Relaxed surfaces of N2NdBa2 (R-3m)

Miller indices refer to the conventional cell with roughly a = 3.8 Å, c = 32.1 Å. A slab's termination, or an adsorbate's site, needn't be the most stable one. Unless it was free, the lattice is the bulk crystal's, which may come from another functional.

A (0001) slab (2 Ba, 2 N and 1 Nd atoms), relaxed in r2SCAN+rVV10:
5
Lattice="3.7644 0 0 -1.8822 3.2601 0 0 0 21.769" pbc="T T F"
Ba 0 0 7.917
N 1.882 1.087 9.415
Nd 0 2.173 10.885
N 0 0 12.354
Ba 1.882 1.087 13.852

A (01-12) slab (10 Ba, 10 N and 5 Nd atoms), relaxed in r2SCAN+rVV10:
25
Lattice="3.7644 0 0 0 10.8949 0 0 0 31.647" pbc="T T F"
Ba 0 2.107 7.773
N 1.882 0.93 9.012
Nd 0 10.092 9.795
N 1.882 8.53 10.377
Ba 0 6.707 10.514
Ba 1.882 1.883 11.387
N 0 0.029 11.996
Nd 1.882 9.145 12.732
N 0 7.52 13.319
Ba 1.882 5.734 13.899
Ba 0 0.853 14.544
N 1.882 10.002 15.22
Nd 0 8.293 15.823
N 1.882 6.585 16.427
Ba 0 4.839 17.103
Ba 1.882 10.853 17.748
N 0 9.067 18.328
Nd 1.882 7.442 18.915
N 0 5.663 19.651
Ba 1.882 3.809 20.26
Ba 0 9.88 21.133
N 1.882 8.057 21.27
Nd 0 6.495 21.852
N 1.882 4.762 22.635
Ba 0 3.585 23.874

A (0 1 -1 11) slab (12 Ba, 12 N and 6 Nd atoms), relaxed in r2SCAN+rVV10:
30
Lattice="3.7644 0 0 1.8822 16.0271 0 0 0 28.2146" pbc="T T F"
Ba 3.764 5.451 7.833
N 1.882 7.055 8.598
Nd 3.764 8.718 8.997
Ba 3.764 12.307 8.998
N 1.882 10.574 9.308
Ba 1.882 2.762 10.035
N 3.764 4.569 10.465
Nd 1.882 6.287 10.945
N 3.764 8.154 11.276
Ba 1.882 10.054 11.802
Ba 3.764 0.269 12.192
N 1.882 2.121 12.639
Nd 3.764 3.858 13.059
N 1.882 5.658 13.457
Ba 3.764 7.48 13.867
Ba 3.764 13.854 14.347
N 1.882 15.676 14.757
Nd 1.882 1.449 15.155
N 3.764 3.187 15.576
Ba 1.882 5.038 16.022
Ba 1.882 11.28 16.412
N 3.764 13.181 16.938
Nd 1.882 15.048 17.27
N 1.882 0.738 17.749
Ba 3.764 2.546 18.179
N 1.882 10.76 18.906
Ba 3.764 9.027 19.216
Nd 3.764 12.616 19.218
N 1.882 14.279 19.617
Ba 3.764 15.883 20.381

A (01-18) slab (12 Ba, 12 N and 6 Nd atoms), relaxed in r2SCAN+rVV10:
30
Lattice="3.7644 0 0 0 13.7679 0 0 0 28.8383" pbc="T T F"
Ba 0 6.245 7.76
Ba 0 13.219 7.85
N 1.882 7.966 8.268
Nd 0 9.671 8.401
N 1.882 11.557 8.426
Ba 1.882 3.936 10.369
N 0 5.815 10.496
Nd 1.882 7.566 10.699
N 0 9.486 10.739
Ba 1.882 11.433 10.973
Ba 0 1.867 12.91
N 1.882 3.747 13.066
Nd 0 5.525 13.185
N 1.882 7.353 13.278
Ba 0 9.223 13.39
Ba 1.882 13.553 15.448
N 0 1.656 15.561
Nd 1.882 3.484 15.653
N 0 5.262 15.773
Ba 1.882 7.141 15.928
Ba 0 11.344 17.865
Nd 0 1.443 18.139
N 1.882 13.29 18.099
N 1.882 3.193 18.342
Ba 0 5.073 18.469
N 0 11.219 20.412
Nd 1.882 13.105 20.437
N 0 1.043 20.57
Ba 1.882 9.557 20.988
Ba 1.882 2.764 21.078

A (1 2 -3 20) slab (22 Ba, 22 N and 11 Nd atoms), relaxed in r2SCAN+rVV10:
55
Lattice="9.9598 0 0 -2.8457 13.4706 0 0 0 27.9036" pbc="T T F"
Ba -0.531 8.693 7.822
Ba 6.373 5.543 8.665
N 7.537 7.652 8.817
Nd 5.512 8.88 9.373
Ba 1.894 11.788 9.514
Ba 2.745 4.866 9.644
N 4.328 6.918 9.719
N 3.565 10.165 10.089
N 0.085 9.598 10.335
Nd 2.219 8.223 10.396
Ba -1.942 11.13 10.642
Ba -0.698 3.96 10.74
N 0.761 6.101 10.703
Nd -1.442 7.451 11.029
N 7.142 5.321 11.445
N 6.503 9.034 11.566
Ba 5.699 3.078 11.737
Nd 4.988 6.627 12.094
N 3.594 4.597 12.322
Ba 4.4 10.55 12.368
Ba 2.164 2.349 12.691
N 2.803 8.135 12.708
Nd 1.396 5.973 13.017
Ba 0.684 9.717 13.118
N -0.013 3.795 13.353
N -0.721 7.417 13.633
Ba 8.519 1.527 13.775
Nd 7.826 5.205 13.952
Ba 7.132 8.882 14.128
N 6.412 2.993 14.271
N 5.704 6.615 14.55
Ba 5.007 0.693 14.786
Nd 4.295 4.437 14.887
N 2.888 2.274 15.196
Ba 3.527 8.061 15.212
Ba -1.555 13.33 15.535
N 2.097 5.813 15.582
Nd 0.703 3.783 15.809
Ba -0.008 7.331 16.166
N 9.148 1.375 16.338
N 8.51 5.088 16.459
Nd 7.133 2.958 16.875
N 4.93 4.308 17.2
Ba 6.389 6.45 17.164
Ba 4.788 12.751 17.261
Nd 3.472 2.186 17.507
N 5.606 0.812 17.569
N 2.127 0.244 17.814
N 1.363 3.491 18.185
Ba 2.947 5.544 18.26
Ba 0.952 12.092 18.39
Nd 0.179 1.529 18.531
N 8.114 2.758 19.086
Ba -0.682 4.867 19.239
Ba 6.222 1.716 20.081

A (01-15) slab (10 Ba, 10 N and 5 Nd atoms), relaxed in r2SCAN+rVV10:
25
Lattice="3.7644 0 0 1.8822 11.9791 0 0 0 28.5883" pbc="T T F"
Ba 1.882 9.505 7.515
N 3.764 8.028 8.434
Ba 1.882 2.685 8.817
Nd 1.882 6.172 8.795
N 3.764 4.495 9.02
Ba 3.764 8.431 10.952
N 1.882 6.48 11.128
Nd 3.764 4.602 11.461
N 1.882 2.859 11.659
Ba 3.764 1 11.852
Ba 1.882 6.756 13.786
N 3.764 4.897 14.063
Nd 1.882 3.107 14.294
N 3.764 1.316 14.525
Ba 3.764 11.436 14.803
Ba 3.764 5.213 16.736
N 1.882 3.355 16.93
Nd 3.764 1.612 17.127
N 3.764 11.713 17.461
Ba 1.882 9.761 17.636
N 3.764 1.719 19.568
Nd 1.882 0.041 19.794
Ba 1.882 3.528 19.771
N 1.882 10.164 20.155
Ba 3.764 8.688 21.073

A (1 2 -3 14) slab (20 Ba, 20 N and 10 Nd atoms), relaxed in r2SCAN+rVV10:
50
Lattice="9.9598 0 0 0 12.126 0 0 0 26.9477" pbc="T T F"
Ba 9.416 9.36 7.377
N 7.544 8.458 8.522
Ba 1.855 0.477 8.592
Ba 6.376 6.325 8.716
Nd 5.497 9.726 8.882
N 3.564 11.118 9.389
N 4.312 7.854 9.547
N 0.089 10.641 9.716
Ba 7.989 0.029 9.844
Ba 2.743 5.789 9.847
Nd 2.205 9.239 10.016
N 0.77 7.223 10.667
Nd 8.502 8.579 10.735
Ba 9.284 5.071 11.015
N 6.48 10.207 11.045
N 7.115 6.571 11.419
Ba 4.381 11.85 11.567
Nd 4.998 7.975 11.93
Ba 5.715 4.423 12.149
N 2.791 9.547 12.291
Ba 0.663 11.166 12.483
N 3.607 5.99 12.579
Nd 1.377 7.465 12.977
Ba 2.11 3.83 13.319
N 9.258 8.992 13.349
N 9.95 5.326 13.598
Ba 7.138 10.489 13.628
Nd 7.872 6.854 13.97
N 5.641 8.328 14.369
Ba 8.585 3.153 14.465
N 6.457 4.771 14.656
Ba 3.533 9.896 14.799
Nd 4.25 6.344 15.018
Ba 4.867 2.469 15.38
N 2.133 7.748 15.529
N 2.769 4.112 15.903
Ba 9.924 9.248 15.933
Nd 0.746 5.74 16.213
N 8.478 7.096 16.28
Nd 7.043 5.08 16.932
Ba 1.259 2.164 17.104
Ba 6.505 8.53 17.101
N 9.159 3.678 17.232
N 4.936 6.465 17.401
N 5.684 3.2 17.559
Nd 3.752 4.592 18.066
Ba 2.873 7.994 18.232
Ba 7.393 1.716 18.355
N 1.704 5.86 18.426
Ba 9.792 4.959 19.571

A (1 2 -3 17) slab (20 Ba, 20 N and 10 Nd atoms), relaxed in r2SCAN+rVV10:
50
Lattice="9.9598 0 0 3.5571 12.7566 0 0 0 26.9733" pbc="T T F"
Ba 9.413 9.044 7.592
Ba 6.377 5.926 8.683
N 7.537 8.061 8.667
Nd 5.495 9.301 9.137
Ba 11.834 12.204 9.071
N 4.306 7.375 9.643
Ba 2.747 5.299 9.766
N 3.565 10.647 9.755
N 10.035 10.111 10.036
Nd 12.167 8.726 10.224
Ba 7.999 11.64 10.251
N 10.745 6.644 10.69
Ba 9.272 4.493 10.865
Nd 8.511 8.011 10.878
N 6.483 9.596 11.33
N 7.116 5.936 11.405
Ba 5.72 3.711 11.941
Nd 5.001 7.287 12.019
Ba 4.392 11.202 11.999
N 3.606 5.254 12.483
N 2.793 8.841 12.525
Ba 10.628 10.422 12.838
Nd 11.339 6.692 13.021
Ba 2.118 3.042 13.064
N 9.958 4.517 13.466
N 9.25 8.182 13.507
Ba 7.13 9.656 13.909
Nd 7.869 6.006 13.952
Ba 8.58 2.276 14.135
N 6.455 3.858 14.448
N 5.642 7.444 14.49
Ba 4.856 1.496 14.974
Nd 4.248 5.411 14.955
Ba 3.529 8.987 15.032
N 2.765 3.102 15.643
N 2.133 6.762 15.568
Nd 10.697 4.687 16.095
Ba 9.936 8.206 16.109
N 8.463 6.055 16.284
Ba 1.25 1.059 16.723
Nd 7.041 3.972 16.749
N 9.173 2.588 16.938
N 5.683 2.051 17.219
Ba 6.501 7.399 17.207
N 4.942 5.323 17.331
Nd 3.754 3.398 17.836
Ba 7.375 0.494 17.903
N 1.712 4.638 18.306
Ba 2.872 6.772 18.291
Ba 9.795 3.655 19.381

A (10-11) slab (10 Ba, 10 N and 5 Nd atoms), relaxed in r2SCAN+rVV10 with the first 15 atoms held:
25
Lattice="3.7644 0 0 -1.8822 10.7311 0 0 0 33.7023" pbc="T T F"
N 0 1.669 12.379
Ba 1.882 7.982 12.829
Nd 1.882 0.33 13.608
Ba 0 3.409 14.387
N 1.882 9.723 14.836
N 1.882 1.999 15.623
Ba 0 8.312 16.072
Nd 0 0.66 16.851
Ba 1.882 3.739 17.63
N 0 10.053 18.08
N 0 2.329 18.866
Ba 1.882 8.642 19.316
Nd 1.882 0.99 20.094
Ba 0 4.07 20.873
N 1.882 10.383 21.323
Ba 0 1.778 7.595
N 1.882 1.322 9.231
Nd 1.882 10.715 10.618
Ba 1.882 3.124 11.033
N 0 9.57 11.753
N 1.882 2.482 21.949
Ba 0 8.927 22.669
Nd 0 1.337 23.084
N 0 10.73 24.471
Ba 1.882 10.274 26.107

A (10-17) slab (12 Ba, 12 N and 6 Nd atoms), relaxed in r2SCAN+rVV10 with the first 22 atoms held:
30
Lattice="3.7644 0 0 -1.8822 13.1088 0 0 0 36.0791" pbc="T T F"
N 1.882 7.989 12.327
N 0 4.986 13.132
Ba 1.882 10.495 13.21
Nd 0 7.433 14.057
Ba 1.882 4.372 14.904
N 0 9.88 14.982
N 1.882 6.878 15.787
Ba 0 12.386 15.865
Nd 1.882 9.325 16.712
Ba 0 6.264 17.559
N 1.882 11.772 17.637
N 0 8.77 18.442
Ba 0 1.169 18.52
Nd 0 11.217 19.367
Ba 1.882 8.156 20.214
N 1.882 0.555 20.292
N 1.882 10.662 21.097
Ba 1.882 3.061 21.175
Nd 0 0 22.022
N 0 2.447 22.947
Ba 0 10.048 22.869
N 0 12.554 23.752
Ba 1.882 5.614 8.124
N 0 6.043 9.768
Ba 0 8.485 10.422
Nd 1.882 5.537 11.638
Nd 1.882 1.897 24.441
Ba 1.882 12.057 25.657
N 0 1.39 26.311
Ba 1.882 1.819 27.955

A (1 2 -3 11) slab (18 Ba, 18 N and 9 Nd atoms), relaxed in r2SCAN+rVV10:
45
Lattice="9.9598 0 0 -3.5571 11.5926 0 0 0 25.6915" pbc="T T F"
Ba -0.492 9.503 7.19
Ba 5.389 1.331 8.059
N -2.412 8.807 8.379
Nd 5.511 10.118 8.608
Ba 6.358 6.695 8.775
N 3.576 11.556 8.973
Ba 1.596 1.032 9.327
N 4.323 8.319 9.442
N 0.098 11.1 9.376
Nd 2.217 9.739 9.776
Ba 2.765 6.264 9.907
N 0.757 7.803 10.517
Nd -1.457 9.173 10.555
N 6.504 10.833 10.694
Ba 7.937 0.878 11.093
Ba -0.678 5.717 11.115
N 7.128 7.226 11.514
Nd 4.974 8.633 11.816
N 2.803 10.25 12.02
Ba 4.226 0.269 12.103
Ba 5.674 5.106 12.427
N 3.603 6.685 12.546
Nd 1.423 8.231 12.846
N -0.758 9.777 13.146
Ba -2.828 11.356 13.265
Ba 2.177 4.601 13.588
N 0.043 6.211 13.671
Nd -2.128 7.829 13.876
N 5.677 9.236 14.178
Ba 8.426 3.991 14.599
Ba 3.524 10.745 14.576
N 6.301 5.629 14.998
Nd 4.302 7.289 15.136
N 2.089 8.659 15.174
Ba 0.081 10.197 15.785
Nd 0.628 6.723 15.916
N -1.478 8.143 16.25
N 2.747 5.362 16.315
Ba 4.807 3.838 16.365
N -0.73 4.905 16.718
Ba 6.447 9.767 16.917
Nd 7.294 6.344 17.084
N 5.258 7.655 17.313
Ba 1.014 3.538 17.632
Ba 3.337 6.959 18.501

A (11-29) slab (14 Ba, 14 N and 7 Nd atoms), relaxed in r2SCAN+rVV10:
35
Lattice="6.5202 0 0 -1.0867 12.0773 0 0 0 28.5737" pbc="T T F"
Ba 5.604 9.242 7.455
N 4.145 8.053 8.914
Ba 3.19 5.877 9.328
Nd 2.145 9.204 9.548
N -0.079 10.359 9.882
Ba 4.558 11.961 9.987
N 1.212 7.276 10.449
Nd 5.417 8.43 10.953
Ba -0.01 5.042 11.164
N 3.241 9.9 11.514
N 4.371 6.28 11.993
Ba 1.061 11.284 12.129
Nd 2.159 7.596 12.673
Ba 3.282 4.084 12.914
N -0.004 8.997 13.341
N 1.079 5.51 13.58
Ba 4.343 10.374 13.892
Nd 5.434 6.797 14.287
Ba 0.003 3.221 14.682
N 3.268 8.084 14.994
N 4.351 4.597 15.232
Ba 1.065 9.51 15.66
Nd 2.187 5.998 15.9
Ba 3.286 2.31 16.445
N -0.024 7.315 16.581
N 1.106 3.694 17.06
Ba 4.357 8.552 17.41
Nd 5.45 5.165 17.621
N 3.134 6.318 18.125
Ba 6.309 1.633 18.586
N 4.425 3.235 18.692
Nd 2.201 4.39 19.026
Ba 1.157 7.717 19.246
N 0.202 5.541 19.66
Ba 5.263 4.352 21.119

A (12-32) slab (18 Ba, 18 N and 9 Nd atoms), relaxed in r2SCAN+rVV10:
45
Lattice="9.9598 0 0 -4.2685 10.7075 0 0 0 26.8087" pbc="T T F"
Ba 8.912 2.578 7.514
Ba 2.434 9.639 7.732
Nd 2.672 0.106 8.803
N 0.744 1.599 8.76
Ba 5.195 2.65 8.784
N 0.433 9.484 8.949
N 7.252 1.265 9.245
Ba -0.789 7.54 9.852
Nd 9.348 0.067 10.052
N -2.798 9.328 10.089
N 3.691 1.384 10.597
Ba 1.546 3.043 10.566
Ba 5.582 7.447 11.05
Nd 1.369 10.421 10.964
N 3.594 9.131 11.25
Ba 7.778 2.706 11.714
N -0.028 1.162 12.068
Nd -2.147 10.226 12.304
Ba 2.147 7.267 12.407
N 0.014 8.838 12.399
Ba 4.277 2.547 12.954
N 6.356 0.984 13.269
Nd 4.268 10.14 13.404
N 6.45 8.589 13.54
Ba -1.432 7.026 13.855
N 2.832 0.735 14.41
Ba 0.699 2.306 14.402
Nd 0.724 10.054 14.504
N 2.874 8.411 14.74
Ba 5.027 6.867 15.095
N 9.211 0.442 15.559
Ba 7.224 2.126 15.759
Nd -2.792 9.859 15.845
Ba 1.299 6.53 16.242
N -0.845 8.189 16.212
N 5.644 0.245 16.72
Nd 3.457 9.506 16.757
Ba 3.634 2.033 16.956
N 5.554 8.308 17.564
N 2.412 0.089 17.859
Ba -2.349 6.923 18.025
N 2.102 7.974 18.049
Nd 0.174 9.467 18.005
Ba -3.857 10.641 19.077
Ba 3.894 6.995 19.295

A (02-27) slab (22 Ba, 22 N and 11 Nd atoms), relaxed in r2SCAN+rVV10:
55
Lattice="3.7644 0 0 1.8822 22.6664 0 0 0 33.2466" pbc="T T F"
Ba 3.764 22.631 7.519
N 1.882 21.349 8.643
Ba 1.882 10.934 9.164
Nd 3.764 19.539 9.265
Ba 3.764 16.099 9.738
N 1.882 17.925 9.697
N 3.764 9.584 10.253
Nd 1.882 7.784 10.824
Ba 1.882 22.079 11.095
Ba 1.882 4.33 11.151
N 3.764 6.15 11.229
N 3.764 20.173 11.525
Nd 1.882 18.343 12.113
N 3.764 16.639 12.511
Ba 3.764 10.259 12.715
Ba 1.882 14.83 12.96
N 1.882 8.353 13.108
Nd 3.764 6.499 13.638
N 1.882 4.819 14.049
Ba 3.764 20.79 14.129
Ba 3.764 2.976 14.417
N 1.882 18.999 14.623
Nd 3.764 17.212 15.122
N 1.882 15.518 15.585
Ba 1.882 8.892 15.733
Ba 3.764 13.676 16.06
N 3.764 7.084 16.211
Nd 1.882 5.316 16.623
N 3.764 3.548 17.035
Ba 1.882 19.622 17.186
Ba 1.882 1.739 17.513
N 3.764 17.779 17.662
Nd 1.882 16.085 18.124
N 3.764 14.298 18.624
Ba 3.764 7.655 18.83
Ba 1.882 12.507 19.118
N 1.882 5.812 19.198
Nd 3.764 4.132 19.609
N 1.882 2.278 20.138
Ba 3.764 18.468 20.287
Ba 3.764 0.372 20.531
N 1.882 16.658 20.735
Nd 3.764 14.955 21.133
N 1.882 13.125 21.722
N 3.764 4.481 22.018
Ba 1.882 6.301 22.096
Ba 3.764 11.218 22.152
Nd 1.882 2.847 22.423
N 3.764 1.047 22.993
N 3.764 15.372 23.55
Ba 1.882 17.199 23.508
Nd 1.882 13.758 23.982
Ba 3.764 22.364 24.083
N 3.764 11.949 24.603
Ba 1.882 10.667 25.728

A (0 2 -2 13) slab (16 Ba, 16 N and 8 Nd atoms), relaxed in r2SCAN+rVV10:
40
Lattice="3.7644 0 0 1.8822 25.6023 0 0 0 25.6475" pbc="T T F"
Ba 3.764 19.784 8.23
Ba 3.764 6.913 8.35
Ba 3.764 12.821 8.63
Ba 1.882 25.552 8.747
N 1.882 18.157 8.927
N 1.882 5.285 9.047
N 1.882 14.586 9.039
Nd 3.764 16.292 9.022
Nd 3.764 3.423 9.141
N 1.882 1.715 9.163
Ba 1.882 10.742 11.42
N 3.764 12.609 11.4
N 3.764 16.266 11.381
N 3.764 3.404 11.501
Nd 1.882 14.406 11.462
Ba 1.882 18.228 11.46
Ba 3.764 23.478 11.544
N 1.882 25.348 11.528
Nd 1.882 1.535 11.583
Ba 1.882 5.349 11.584
Ba 3.764 8.769 14.063
N 1.882 10.715 14.146
Nd 3.764 12.583 14.065
N 1.882 14.372 14.12
Ba 3.764 16.243 14.104
N 1.882 1.509 14.248
Ba 3.764 3.376 14.228
Ba 1.882 21.492 14.188
Nd 1.882 25.315 14.186
N 3.764 23.455 14.267
Nd 1.882 10.695 16.506
N 3.764 12.403 16.485
N 3.764 8.833 16.601
Nd 3.764 23.428 16.625
N 1.882 25.135 16.609
N 1.882 21.564 16.721
Ba 1.882 14.168 16.9
Ba 1.882 1.297 17.018
Ba 1.882 7.205 17.298
Ba 3.764 19.937 17.418

A (12-38) slab (18 Ba, 18 N and 9 Nd atoms), relaxed in r2SCAN+rVV10:
45
Lattice="9.9598 0 0 2.8457 11.1701 0 0 0 25.4071" pbc="T T F"
Ba 9.51 9.613 6.997
Ba 8.928 2.019 7.491
N 7.548 9.13 8.205
Nd 5.515 10.459 8.301
N 0.733 0.765 8.517
Ba 5.161 1.821 8.756
Ba 6.365 7.058 8.794
N 7.231 0.356 8.962
N 4.321 8.758 9.301
Nd 12.187 10.201 9.502
Ba 2.75 6.766 9.938
N 3.668 0.201 10.31
N 10.714 8.359 10.418
Nd 8.494 9.702 10.352
Ba 1.537 1.866 10.56
Ba 9.275 6.321 11.208
N 7.125 7.864 11.47
Ba 7.783 1.344 11.592
Nd 4.972 9.293 11.637
N 2.81 10.924 11.68
Ba 5.672 5.841 12.582
N 3.609 7.442 12.566
Nd 11.383 8.995 12.704
Ba 4.288 0.98 12.825
N 9.197 10.548 12.841
N 9.995 7.067 13.727
Ba 2.177 5.476 13.815
Nd 7.834 8.697 13.77
N 5.68 10.127 13.937
Ba 0.685 0.499 14.2
Ba 8.422 4.954 14.847
N 12.051 9.632 14.989
N 6.292 6.619 15.097
Nd 4.312 8.289 15.055
Ba 7.21 0.054 15.469
Nd 10.578 7.79 15.906
N 8.484 9.233 16.106
N 2.729 6.465 16.445
Ba 6.44 10.933 16.613
Ba 4.799 4.999 16.651
N 9.226 6.055 16.89
Nd 7.29 7.532 17.106
N 5.257 8.861 17.202
Ba 10.991 4.801 17.916
Ba 3.296 8.378 18.41

A (13-47) slab (24 Ba, 24 N and 12 Nd atoms), relaxed in r2SCAN+rVV10:
60
Lattice="10.8949 0 0 0.6504 13.5573 0 0 0 26.7656" pbc="T T F"
Ba 2.509 12.072 7.689
Ba 8.112 4.466 8.352
Ba 1.92 2.32 8.572
Nd 10.421 8.58 8.824
N 1.149 10.412 8.769
N 8.869 6.633 9.067
N 0.728 0.28 9.4
Ba 2.028 5.931 9.403
Ba 7.044 8.13 9.728
Nd 10.559 12.03 9.766
N 8.952 10.008 9.857
N 0.725 3.912 10.25
Ba 7.145 11.768 10.429
Nd 9.926 2.023 10.565
N 8.256 0.101 10.804
N 0.595 7.647 10.767
Ba 2.337 9.698 10.809
N 8.214 3.742 11.077
Nd 9.755 5.83 11.141
Ba 6.424 1.837 11.268
Ba 2.345 13.402 11.731
N 11.324 11.489 11.993
Ba 6.359 5.415 12.236
Nd 9.601 9.542 12.208
N 7.997 7.429 12.31
Ba 1.56 3.592 12.634
N 10.642 1.546 12.744
Nd 9.6 13.134 12.992
N 7.95 11.059 13.112
Ba 1.436 7.239 13.327
Ba 6.207 9.118 13.439
N 10.588 5.299 13.654
Nd 8.938 3.224 13.773
N 7.246 1.254 14.021
Ba 6.083 12.766 14.131
N 10.541 8.929 14.455
Ba 1.285 10.943 14.53
Nd 8.937 6.816 14.557
N 7.214 4.869 14.773
Ba 5.298 2.956 15.035
Ba 0.569 0.963 15.498
Nd 8.783 10.528 15.624
N 10.324 12.616 15.689
N 9.632 2.7 15.962
Ba 5.306 6.659 15.957
N 7.048 8.71 15.999
Nd 7.961 0.778 16.201
Ba 0.498 4.59 16.337
N 6.918 12.446 16.516
N 9.586 6.35 16.908
Nd 7.979 4.327 17
Ba 0.6 8.228 17.037
N 6.264 2.52 17.366
Ba 5.615 10.427 17.363
N 9.669 9.725 17.699
Nd 8.117 7.778 17.941
N 6.495 5.946 17.996
Ba 5.073 0.48 18.193
Ba 10.426 11.891 18.413
Ba 5.134 4.286 19.077

A (13-47) slab (36 Ba, 36 N and 18 Nd atoms), relaxed in r2SCAN+rVV10:
90
Lattice="10.8949 0 0 0.6504 13.5573 0 0 0 32.0878" pbc="T T F"
Ba 2.466 12.054 7.555
Ba 8.172 4.447 8.422
Ba 1.949 2.286 8.458
N 1.143 10.397 8.681
Nd 10.41 8.583 8.821
N 8.892 6.632 9.112
N 0.778 0.247 9.313
Ba 1.968 5.922 9.274
Nd 10.608 12.045 9.748
Ba 7.064 8.113 9.763
N 8.965 9.997 9.903
N 0.813 3.864 10.148
Ba 7.211 11.799 10.466
Nd 9.997 2.055 10.599
N 0.632 7.66 10.745
Ba 2.415 9.674 10.663
N 8.337 0.106 10.819
N 8.303 3.762 11.092
Nd 9.782 5.869 11.219
Ba 6.539 1.845 11.369
Ba 2.466 13.392 11.606
N 0.562 11.463 11.914
Nd 9.701 9.535 12.212
Ba 6.46 5.372 12.332
N 8.126 7.405 12.394
Ba 1.701 3.628 12.523
N 10.796 1.583 12.74
Nd 9.733 13.136 13.041
N 8.109 11.072 13.211
Ba 1.544 7.247 13.272
Ba 6.339 9.097 13.421
N 10.73 5.292 13.678
Nd 9.077 3.222 13.968
N 7.446 1.266 14.097
Ba 6.333 12.789 14.205
Ba 1.506 10.894 14.301
N 10.682 8.888 14.477
Nd 9.008 6.856 14.671
N 7.386 4.858 14.844
Ba 0.847 0.992 15.151
Ba 5.643 2.863 15.167
N 10.63 12.553 15.463
Nd 8.95 10.561 15.63
N 7.292 8.532 15.893
Ba 5.577 6.469 15.993
Ba 0.766 4.724 16.095
N 9.945 2.662 16.195
Nd 8.288 0.633 16.458
N 7.258 12.198 16.625
Ba 0.7 8.331 16.921
Ba 5.496 10.202 16.937
N 9.852 6.336 17.244
Nd 8.229 4.338 17.417
N 6.556 2.306 17.611
Ba 4.837 0.3 17.787
Ba 0.66 11.962 17.883
N 9.791 9.928 17.991
Nd 8.16 7.971 18.12
N 6.507 5.902 18.41
Ba 10.898 2.097 18.666
Ba 4.799 3.947 18.816
N 9.128 0.121 18.877
Nd 8.155 11.615 19.047
N 6.441 9.61 19.347
Ba 4.642 7.566 19.565
N 9.111 3.788 19.693
Ba 10.777 5.822 19.755
Nd 7.536 1.658 19.876
N 6.43 13.288 20.174
Ba 4.527 11.359 20.482
Ba 10.698 9.349 20.719
Nd 7.455 5.325 20.869
N 8.935 7.431 20.995
N 5.711 3.534 21.343
N 8.9 11.087 21.269
Ba 3.928 1.52 21.425
Nd 7.24 9.139 21.489
Ba 10.676 12.952 21.622
N 5.529 7.33 21.94
N 8.273 1.197 22.184
Ba 10.173 3.081 22.325
Nd 7.28 12.706 22.339
Ba 4.375 5.272 22.813
N 5.565 10.947 22.774
N 8.345 4.562 22.976
Nd 6.828 2.611 23.267
N 5.2 0.797 23.407
Ba 4.394 8.908 23.63
Ba 9.065 6.747 23.666
Ba 4.527 12.697 24.533

A (12-35) slab (18 Ba, 18 N and 9 Nd atoms), relaxed in r2SCAN+rVV10:
45
Lattice="9.9598 0 0 -0.7114 10.8717 0 0 0 25.966" pbc="T T F"
Ba 8.823 9.158 7.259
Ba 1.822 1.891 7.448
N 6.84 8.788 8.476
Nd 4.808 10.13 8.475
N 3.593 0.746 8.581
Ba 8.02 1.81 8.725
N 0.134 0.379 9.015
Ba 5.634 6.779 9.213
N 3.609 8.52 9.608
Nd 1.522 9.967 9.701
N 6.531 0.329 10.396
Ba 2.024 6.568 10.38
Ba 4.388 2.001 10.531
Nd 7.777 9.516 10.584
N 0.04 8.211 10.743
Ba 0.664 1.555 11.607
Ba 8.563 6.218 11.696
N 6.421 7.796 11.841
N 2.105 10.854 11.819
Nd 4.253 9.218 11.899
Ba 7.132 1.268 12.836
N 2.896 7.463 12.976
Nd 0.711 9.01 12.983
N 8.486 10.556 12.99
Ba 4.962 5.879 13.13
N 9.277 7.165 14.147
Nd 7.13 8.801 14.067
N 4.961 10.223 14.125
Ba 3.531 0.929 14.27
Ba 1.47 5.593 14.359
N 1.383 9.809 15.223
Ba 7.706 5.147 15.435
Nd 3.605 8.503 15.382
Ba 0.11 0.579 15.586
N 5.563 6.818 15.57
Nd -0.099 8.052 16.265
N 7.774 9.499 16.358
Ba 6.46 0.369 16.753
N 2 6.768 16.951
Ba 4.074 5.337 17.241
N 8.501 6.401 17.385
Nd 6.574 7.89 17.491
N 4.543 9.231 17.49
Ba 0.312 5.256 18.518
Ba 2.56 8.861 18.706
